Relaxed structures from a DFT study of H at the coincidence interface of Cu(111) with Ti(0001)

They can include metastable forms and reference structures, such as a clean host or a free molecule. Learned potentials proposed many of the starting structures, and made any amorphous part.

A slab (Cu84HTi36, net moment 8.9 μB), relaxed in r2SCAN with the first 21 atoms held:
121
Lattice="7.5846 4.379 0 -7.5846 4.379 0 0 0 34.55" pbc="T T F"
Ti -0.796 1.485 13.37
Ti -3.325 2.944 13.371
Ti 1.732 2.944 13.371
Ti -5.853 4.404 13.387
Ti -0.796 4.404 13.387
Ti 4.26 4.404 13.387
Ti -3.324 5.863 13.37
Ti 1.732 5.863 13.37
Ti -0.796 7.323 13.371
Cu -2.06 2.221 15.617
Cu 0.474 2.211 15.617
Cu 2.997 2.221 15.617
Cu -3.33 4.401 15.617
Cu 1.726 4.401 15.617
Cu 6.783 4.401 15.617
Cu -2.054 6.59 15.617
Cu 0.468 6.6 15.617
Cu 3.002 6.59 15.617
Cu -5.853 4.404 15.825
Cu -0.796 4.404 15.825
Cu 4.26 4.404 15.825
H 0.885 1.487 5.389
Ti 0.053 0.054 6.462
Ti -2.489 1.491 6.511
Ti 2.541 1.491 6.463
Ti -5.01 2.941 6.507
Ti 0.057 2.921 6.46
Ti 5.1 2.944 6.501
Ti -2.491 4.407 6.505
Ti 2.567 4.41 6.508
Ti 0.043 5.871 6.506
Ti -0.794 1.489 8.692
Ti -3.332 2.945 8.708
Ti 1.723 2.944 8.693
Ti -5.859 4.408 8.687
Ti -0.796 4.397 8.686
Ti 4.254 4.407 8.7
Ti -3.337 5.868 8.691
Ti 1.732 5.867 8.706
Ti -0.798 7.335 8.691
Ti -2.491 1.468 11.149
Ti -5.019 2.96 11.149
Ti 0.037 2.96 11.14
Ti 5.094 2.96 11.147
Ti -7.519 4.402 11.141
Ti -2.463 4.403 11.147
Ti 2.593 4.403 11.149
Ti -5.019 5.847 11.141
Ti 0.037 5.847 11.147
Cu -0.792 1.486 17.743
Cu -3.32 5.865 17.743
Cu 1.736 5.865 17.743
Cu 1.736 1.506 17.784
Cu -4.569 3.666 17.784
Cu -2.073 3.667 17.786
Cu 0.488 3.666 17.784
Cu 2.983 3.667 17.786
Cu 5.544 3.666 17.784
Cu -0.792 5.885 17.784
Cu 4.264 5.885 17.784
Cu 0.455 8.046 17.786
Cu 0.47 0.758 19.836
Cu -0.792 2.943 19.836
Cu 4.265 2.943 19.836
Cu -4.582 5.137 19.835
Cu -2.058 5.137 19.836
Cu 0.474 5.137 19.836
Cu 2.998 5.137 19.836
Cu 5.53 5.137 19.835
Cu 1.736 7.322 19.836
Cu -3.321 2.947 19.853
Cu 1.736 2.947 19.853
Cu -0.792 7.326 19.853
Cu -2.056 2.215 21.907
Cu 0.47 2.216 21.906
Cu 3.001 2.216 21.907
Cu -5.849 4.406 21.902
Cu -3.321 4.407 21.907
Cu -0.793 4.405 21.902
Cu 1.735 4.407 21.907
Cu 4.264 4.405 21.902
Cu 6.792 4.407 21.907
Cu -2.058 6.595 21.906
Cu 0.473 6.594 21.907
Cu 2.998 6.595 21.906
Cu -0.79 1.488 23.973
Cu 1.738 1.488 23.971
Cu -4.582 3.678 23.971
Cu -2.054 3.678 23.971
Cu 0.474 3.678 23.971
Cu 3.002 3.677 23.971
Cu 5.53 3.678 23.971
Cu -3.318 5.867 23.973
Cu -0.79 5.867 23.971
Cu 1.738 5.867 23.973
Cu 4.266 5.867 23.971
Cu 0.474 8.056 23.971
Cu 0.477 0.76 26.031
Cu -3.315 2.949 26.03
Cu -0.787 2.949 26.03
Cu 1.741 2.949 26.03
Cu 4.269 2.949 26.03
Cu -4.579 5.139 26.03
Cu -2.051 5.139 26.031
Cu 0.477 5.139 26.031
Cu 3.005 5.139 26.031
Cu 5.533 5.139 26.031
Cu -0.787 7.328 26.03
Cu 1.741 7.328 26.03
Cu -2.051 2.219 28.072
Cu 0.477 2.219 28.073
Cu 3.005 2.219 28.072
Cu -5.844 4.409 28.072
Cu -3.315 4.409 28.073
Cu -0.787 4.409 28.072
Cu 1.741 4.409 28.073
Cu 4.269 4.409 28.072
Cu 6.797 4.409 28.073
Cu -2.051 6.598 28.073
Cu 0.477 6.598 28.072
Cu 3.005 6.598 28.073

A slab (Cu84HTi36, net moment 8.8 μB), relaxed in r2SCAN with the first 21 atoms held:
121
Lattice="7.5846 4.379 0 -7.5846 4.379 0 0 0 34.55" pbc="T T F"
Ti -0.796 1.485 13.37
Ti -3.325 2.944 13.371
Ti 1.732 2.944 13.371
Ti -5.853 4.404 13.387
Ti -0.796 4.404 13.387
Ti 4.26 4.404 13.387
Ti -3.324 5.863 13.37
Ti 1.732 5.863 13.37
Ti -0.796 7.323 13.371
Cu -2.06 2.221 15.617
Cu 0.474 2.211 15.617
Cu 2.997 2.221 15.617
Cu -3.33 4.401 15.617
Cu 1.726 4.401 15.617
Cu 6.783 4.401 15.617
Cu -2.054 6.59 15.617
Cu 0.468 6.6 15.617
Cu 3.002 6.59 15.617
Cu -5.853 4.404 15.825
Cu -0.796 4.404 15.825
Cu 4.26 4.404 15.825
H -3.325 5.864 5.393
Ti 0.036 0.042 6.492
Ti -2.461 1.487 6.494
Ti -5.017 2.926 6.503
Ti 0.039 2.926 6.489
Ti 2.563 4.421 6.505
Ti -2.51 4.451 6.482
Ti -4.954 5.867 6.484
Ti 0.067 5.866 6.508
Ti -2.506 7.275 6.481
Ti -0.794 1.486 8.703
Ti -3.32 2.944 8.686
Ti 1.728 2.941 8.686
Ti -5.853 4.406 8.683
Ti -0.797 4.397 8.683
Ti 4.266 4.402 8.683
Ti 1.734 5.865 8.721
Ti -0.799 7.329 8.686
Ti -3.322 5.865 8.755
Ti -2.498 1.469 11.145
Ti -5.01 2.969 11.145
Ti 0.044 2.965 11.144
Ti 5.104 2.97 11.145
Ti -7.516 4.394 11.145
Ti -2.456 4.389 11.146
Ti 2.599 4.391 11.145
Ti -5.032 5.848 11.146
Ti 0.026 5.848 11.146
Cu -0.792 1.486 17.744
Cu -3.32 5.865 17.744
Cu 1.736 5.865 17.744
Cu 1.736 1.506 17.784
Cu -4.569 3.666 17.784
Cu -2.073 3.666 17.786
Cu 0.488 3.666 17.784
Cu 2.983 3.666 17.786
Cu 5.544 3.666 17.784
Cu -0.792 5.885 17.784
Cu 4.264 5.885 17.784
Cu 0.455 8.045 17.786
Cu 0.47 0.758 19.836
Cu -0.792 2.943 19.836
Cu 4.265 2.943 19.836
Cu -4.582 5.137 19.836
Cu -2.058 5.137 19.836
Cu 0.474 5.137 19.836
Cu 2.998 5.137 19.836
Cu 5.53 5.137 19.835
Cu 1.736 7.322 19.836
Cu -3.321 2.947 19.853
Cu 1.736 2.946 19.853
Cu -0.792 7.325 19.853
Cu -2.056 2.215 21.907
Cu 0.47 2.216 21.906
Cu 3.001 2.215 21.907
Cu -5.849 4.405 21.902
Cu -3.321 4.407 21.907
Cu -0.793 4.405 21.902
Cu 1.736 4.407 21.907
Cu 4.264 4.405 21.902
Cu 6.792 4.407 21.907
Cu -2.058 6.594 21.906
Cu 0.473 6.594 21.907
Cu 2.998 6.594 21.906
Cu -0.79 1.488 23.973
Cu 1.738 1.488 23.971
Cu -4.582 3.678 23.971
Cu -2.054 3.677 23.971
Cu 0.474 3.678 23.971
Cu 3.003 3.677 23.971
Cu 5.53 3.678 23.971
Cu -3.318 5.867 23.973
Cu -0.79 5.867 23.971
Cu 1.739 5.867 23.973
Cu 4.267 5.867 23.971
Cu 0.474 8.056 23.971
Cu 0.477 0.76 26.031
Cu -3.315 2.949 26.03
Cu -0.787 2.949 26.031
Cu 1.741 2.949 26.03
Cu 4.27 2.949 26.031
Cu -4.579 5.139 26.031
Cu -2.051 5.139 26.031
Cu 0.477 5.139 26.031
Cu 3.006 5.139 26.031
Cu 5.534 5.139 26.031
Cu -0.787 7.328 26.03
Cu 1.741 7.328 26.031
Cu -2.051 2.219 28.073
Cu 0.477 2.219 28.073
Cu 3.005 2.219 28.073
Cu -5.843 4.409 28.072
Cu -3.315 4.409 28.073
Cu -0.787 4.409 28.072
Cu 1.741 4.409 28.073
Cu 4.269 4.409 28.072
Cu 6.798 4.409 28.073
Cu -2.051 6.598 28.073
Cu 0.477 6.598 28.073
Cu 3.005 6.598 28.073

A slab (Cu84HTi36, net moment 9.8 μB), relaxed in r2SCAN with the first 21 atoms held:
121
Lattice="7.5846 4.379 0 -7.5846 4.379 0 0 0 34.55" pbc="T T F"
Ti -0.796 1.485 13.37
Ti -3.325 2.944 13.371
Ti 1.732 2.944 13.371
Ti -5.853 4.404 13.387
Ti -0.796 4.404 13.387
Ti 4.26 4.404 13.387
Ti -3.324 5.863 13.37
Ti 1.732 5.863 13.37
Ti -0.796 7.323 13.371
Cu -2.06 2.221 15.617
Cu 0.474 2.211 15.617
Cu 2.997 2.221 15.617
Cu -3.33 4.401 15.617
Cu 1.726 4.401 15.617
Cu 6.783 4.401 15.617
Cu -2.054 6.59 15.617
Cu 0.468 6.6 15.617
Cu 3.002 6.59 15.617
Cu -5.853 4.404 15.825
Cu -0.796 4.404 15.825
Cu 4.26 4.404 15.825
Ti -2.479 1.487 6.495
Ti -5.008 2.94 6.492
Ti 0.049 2.94 6.492
Ti -7.541 4.403 6.496
Ti -2.484 4.403 6.496
Ti 2.572 4.403 6.496
Ti -5.008 5.865 6.495
Ti 0.049 5.865 6.495
Ti -2.479 7.319 6.492
Ti -0.795 1.486 8.696
Ti -3.326 2.943 8.696
Ti 1.731 2.943 8.696
Ti -5.85 4.401 8.691
Ti -0.794 4.401 8.691
Ti 4.263 4.401 8.69
Ti -3.323 5.865 8.696
Ti 1.734 5.864 8.696
Ti -0.797 7.322 8.696
Ti -2.491 1.468 11.146
Ti -5.017 2.959 11.146
Ti 0.039 2.959 11.146
Ti 5.096 2.959 11.146
Ti -7.519 4.402 11.146
Ti -2.463 4.401 11.146
Ti 2.594 4.401 11.146
Ti -5.018 5.847 11.146
Ti 0.038 5.847 11.146
Cu -0.792 1.486 17.743
Cu -3.321 5.865 17.743
Cu 1.737 5.866 17.745
Cu 1.736 1.506 17.785
Cu -4.568 3.667 17.784
Cu -2.073 3.667 17.788
Cu 0.488 3.667 17.784
Cu 2.983 3.667 17.784
Cu 5.544 3.666 17.785
Cu -0.791 5.884 17.785
Cu 4.265 5.884 17.784
Cu 0.455 8.045 17.784
Cu 0.47 0.758 19.835
Cu -0.79 2.943 19.835
Cu 4.264 2.943 19.835
Cu -4.583 5.138 19.838
Cu -2.057 5.139 19.835
Cu 0.476 5.139 19.837
Cu 3.001 5.137 19.835
Cu 5.531 5.136 19.838
Cu 1.737 7.325 19.834
Cu -3.32 2.947 19.853
Cu 1.736 2.948 19.852
Cu -0.79 7.325 19.852
Cu -2.054 2.217 21.904
Cu 0.474 2.215 21.908
Cu 3 2.218 21.908
Cu -5.849 4.408 21.904
Cu -3.319 4.408 21.904
Cu -0.791 4.407 21.899
Cu 1.74 4.41 21.907
Cu 4.265 4.404 21.904
Cu 6.793 4.406 21.908
Cu -2.056 6.598 21.908
Cu 0.477 6.597 21.907
Cu 2.998 6.594 21.907
Cu -0.789 1.487 23.967
Cu 1.744 1.486 23.982
Cu -4.582 3.68 23.966
Cu -2.052 3.678 23.966
Cu 0.477 3.68 23.965
Cu 3.004 3.678 23.975
Cu 5.532 3.683 23.982
Cu -3.319 5.868 23.967
Cu -0.787 5.868 23.965
Cu 1.736 5.866 23.985
Cu 4.269 5.865 23.966
Cu 0.475 8.058 23.975
Cu 0.479 0.761 26.028
Cu -3.315 2.95 26.019
Cu -0.784 2.95 26.019
Cu 4.271 2.95 26.028
Cu 1.742 2.952 26.027
Cu -2.049 5.141 26.019
Cu 3.009 5.14 26.028
Cu -0.784 7.328 26.027
Cu 1.744 7.331 26.028
Cu -4.559 5.131 26.052
Cu 0.461 5.13 26.052
Cu 5.536 5.16 26.052
Cu -2.048 2.225 28.12
Cu 0.499 2.211 28.059
Cu 3.014 2.222 28.068
Cu -5.838 4.405 28.069
Cu -3.309 4.409 28.12
Cu -0.786 4.41 28.12
Cu 1.742 4.405 28.07
Cu 4.269 4.415 28.069
Cu 6.804 4.415 28.068
Cu -2.048 6.622 28.059
Cu 0.474 6.601 28.07
Cu 2.989 6.589 28.061
H -2.046 3.682 29.048

A slab (Cu84HTi36, net moment 9.8 μB), relaxed in r2SCAN with the first 21 atoms held:
121
Lattice="7.5846 4.379 0 -7.5846 4.379 0 0 0 34.55" pbc="T T F"
Ti -0.796 1.485 13.37
Ti -3.325 2.944 13.371
Ti 1.732 2.944 13.371
Ti -5.853 4.404 13.387
Ti -0.796 4.404 13.387
Ti 4.26 4.404 13.387
Ti -3.324 5.863 13.37
Ti 1.732 5.863 13.37
Ti -0.796 7.323 13.371
Cu -2.06 2.221 15.617
Cu 0.474 2.211 15.617
Cu 2.997 2.221 15.617
Cu -3.33 4.401 15.617
Cu 1.726 4.401 15.617
Cu 6.783 4.401 15.617
Cu -2.054 6.59 15.617
Cu 0.468 6.6 15.617
Cu 3.002 6.59 15.617
Cu -5.853 4.404 15.825
Cu -0.796 4.404 15.825
Cu 4.26 4.404 15.825
Ti -2.467 1.479 6.496
Ti -4.995 2.933 6.492
Ti 0.061 2.933 6.492
Ti -7.529 4.396 6.497
Ti -2.472 4.396 6.497
Ti 2.584 4.396 6.497
Ti -4.995 5.858 6.496
Ti 0.061 5.858 6.496
Ti -2.468 7.312 6.492
Ti -0.785 1.48 8.697
Ti -3.316 2.937 8.697
Ti 1.74 2.937 8.697
Ti -5.841 4.395 8.691
Ti -0.784 4.395 8.691
Ti 4.272 4.395 8.691
Ti -3.313 5.859 8.697
Ti 1.743 5.859 8.697
Ti -0.788 7.316 8.697
Ti -2.487 1.465 11.146
Ti -5.014 2.957 11.146
Ti 0.043 2.957 11.146
Ti 5.099 2.957 11.145
Ti -7.516 4.399 11.146
Ti -2.459 4.399 11.146
Ti 2.598 4.399 11.146
Ti -5.015 5.844 11.146
Ti 0.041 5.844 11.146
Cu -0.792 1.487 17.744
Cu -3.32 5.867 17.743
Cu 1.735 5.865 17.743
Cu 1.737 1.506 17.785
Cu -4.568 3.666 17.784
Cu -2.074 3.666 17.785
Cu 0.488 3.666 17.784
Cu 2.984 3.666 17.786
Cu 5.544 3.666 17.784
Cu -0.791 5.884 17.784
Cu 4.264 5.885 17.783
Cu 0.455 8.045 17.787
Cu 0.47 0.758 19.834
Cu -0.792 2.945 19.835
Cu 4.266 2.944 19.836
Cu -4.58 5.137 19.836
Cu -2.057 5.137 19.834
Cu 0.474 5.136 19.837
Cu 2.999 5.138 19.834
Cu 5.529 5.138 19.836
Cu 1.738 7.321 19.836
Cu -3.321 2.947 19.854
Cu 1.737 2.948 19.854
Cu -0.793 7.324 19.854
Cu -2.056 2.217 21.904
Cu 0.471 2.217 21.903
Cu 3.004 2.217 21.904
Cu -5.848 4.406 21.899
Cu -3.319 4.408 21.91
Cu -0.792 4.407 21.905
Cu 1.737 4.409 21.91
Cu 4.263 4.405 21.905
Cu 6.792 4.408 21.903
Cu -2.058 6.594 21.909
Cu 0.474 6.593 21.904
Cu 3 6.593 21.909
Cu -0.794 1.49 23.963
Cu 1.742 1.49 23.961
Cu -4.582 3.678 23.971
Cu -2.051 3.676 23.975
Cu 0.474 3.678 23.971
Cu 3 3.676 23.976
Cu 5.531 3.678 23.972
Cu -3.32 5.866 23.978
Cu -0.789 5.869 23.975
Cu 1.738 5.87 23.977
Cu 4.269 5.866 23.975
Cu 0.475 8.052 23.961
Cu 0.477 0.759 25.992
Cu -0.779 2.941 26.042
Cu 1.734 2.94 26.042
Cu 4.27 2.95 26.029
Cu -3.315 2.95 26.027
Cu -4.591 5.137 26.042
Cu -2.05 5.14 26.024
Cu 0.478 5.138 26.027
Cu 3.007 5.139 26.024
Cu 5.546 5.137 26.042
Cu -0.782 7.34 26.042
Cu 1.738 7.34 26.042
Cu -2.072 2.233 28.067
Cu 0.478 2.211 28.118
Cu 3.028 2.233 28.07
Cu -5.851 4.415 28.116
Cu -3.318 4.414 28.066
Cu -0.788 4.404 28.065
Cu 1.744 4.404 28.066
Cu 4.274 4.414 28.067
Cu 6.807 4.415 28.118
Cu -2.044 6.601 28.068
Cu 0.478 6.574 28.067
Cu 3 6.601 28.066
H 0.48 0.762 29.063

A slab (Cu84HTi36, net moment 9.8 μB), relaxed in r2SCAN with the first 21 atoms held:
121
Lattice="7.5846 4.379 0 -7.5846 4.379 0 0 0 34.55" pbc="T T F"
Ti -0.796 1.485 13.37
Ti -3.325 2.944 13.371
Ti 1.732 2.944 13.371
Ti -5.853 4.404 13.387
Ti -0.796 4.404 13.387
Ti 4.26 4.404 13.387
Ti -3.324 5.863 13.37
Ti 1.732 5.863 13.37
Ti -0.796 7.323 13.371
Cu -2.06 2.221 15.617
Cu 0.474 2.211 15.617
Cu 2.997 2.221 15.617
Cu -3.33 4.401 15.617
Cu 1.726 4.401 15.617
Cu 6.783 4.401 15.617
Cu -2.054 6.59 15.617
Cu 0.468 6.6 15.617
Cu 3.002 6.59 15.617
Cu -5.853 4.404 15.825
Cu -0.796 4.404 15.825
Cu 4.26 4.404 15.825
Ti 0.043 0.024 6.498
Ti -2.48 1.487 6.496
Ti -5.008 2.94 6.492
Ti 0.048 2.94 6.492
Ti -2.485 4.403 6.497
Ti 2.571 4.403 6.497
Ti -5.008 5.865 6.496
Ti 0.048 5.865 6.496
Ti -2.48 7.319 6.492
Ti -0.796 1.486 8.697
Ti -3.327 2.943 8.697
Ti 1.73 2.942 8.696
Ti -5.851 4.401 8.691
Ti -0.794 4.401 8.691
Ti 4.262 4.401 8.691
Ti -3.324 5.865 8.697
Ti 1.732 5.865 8.697
Ti -0.799 7.321 8.697
Ti -2.491 1.468 11.146
Ti -5.018 2.959 11.146
Ti 0.039 2.959 11.146
Ti 5.095 2.96 11.146
Ti -7.519 4.402 11.146
Ti -2.463 4.402 11.146
Ti 2.594 4.402 11.145
Ti -5.019 5.847 11.146
Ti 0.037 5.847 11.146
Cu -0.791 1.487 17.744
Cu -3.32 5.866 17.743
Cu 1.738 5.866 17.743
Cu 1.737 1.507 17.784
Cu -4.567 3.668 17.784
Cu -2.073 3.668 17.787
Cu 0.49 3.668 17.785
Cu 2.984 3.669 17.786
Cu 5.546 3.667 17.783
Cu -0.791 5.885 17.784
Cu 4.265 5.886 17.784
Cu 0.455 8.046 17.785
Cu 0.473 0.759 19.836
Cu -0.79 2.945 19.834
Cu 4.267 2.945 19.834
Cu -4.581 5.139 19.836
Cu -2.057 5.14 19.836
Cu 0.476 5.14 19.836
Cu 3.001 5.139 19.836
Cu 5.531 5.137 19.835
Cu 1.738 7.324 19.834
Cu -3.32 2.948 19.854
Cu 1.74 2.948 19.854
Cu -0.791 7.326 19.854
Cu -2.053 2.218 21.904
Cu 0.474 2.218 21.904
Cu 3.005 2.218 21.909
Cu -5.845 4.407 21.905
Cu -3.32 4.411 21.904
Cu -0.79 4.408 21.899
Cu 1.741 4.411 21.904
Cu 4.265 4.407 21.905
Cu 6.795 4.408 21.904
Cu -2.056 6.598 21.909
Cu 0.476 6.598 21.909
Cu 3 6.596 21.909
Cu -0.787 1.486 23.963
Cu 1.741 1.49 23.971
Cu -4.577 3.679 23.975
Cu -2.055 3.682 23.961
Cu 0.48 3.682 23.961
Cu 3.003 3.678 23.976
Cu 5.533 3.682 23.975
Cu -3.313 5.868 23.977
Cu -0.787 5.869 23.971
Cu 1.739 5.868 23.978
Cu 4.269 5.869 23.972
Cu 0.476 8.062 23.974
Cu 0.477 0.773 26.042
Cu -3.3 2.95 26.042
Cu 1.732 2.95 26.042
Cu -0.785 2.952 25.993
Cu 4.273 2.953 26.024
Cu -4.576 5.142 26.027
Cu -2.04 5.133 26.042
Cu 0.472 5.132 26.042
Cu 3.009 5.141 26.028
Cu 5.541 5.153 26.042
Cu -0.783 7.331 26.027
Cu 1.745 7.331 26.024
Cu -2.04 2.226 28.118
Cu 0.473 2.227 28.119
Cu 3.005 2.226 28.066
Cu -5.845 4.413 28.065
Cu -3.333 4.424 28.067
Cu -0.783 4.402 28.118
Cu 1.767 4.424 28.07
Cu 4.279 4.413 28.067
Cu 6.801 4.387 28.067
Cu -2.049 6.595 28.065
Cu 0.482 6.596 28.065
Cu 3.013 6.605 28.067
H -0.782 2.953 29.06
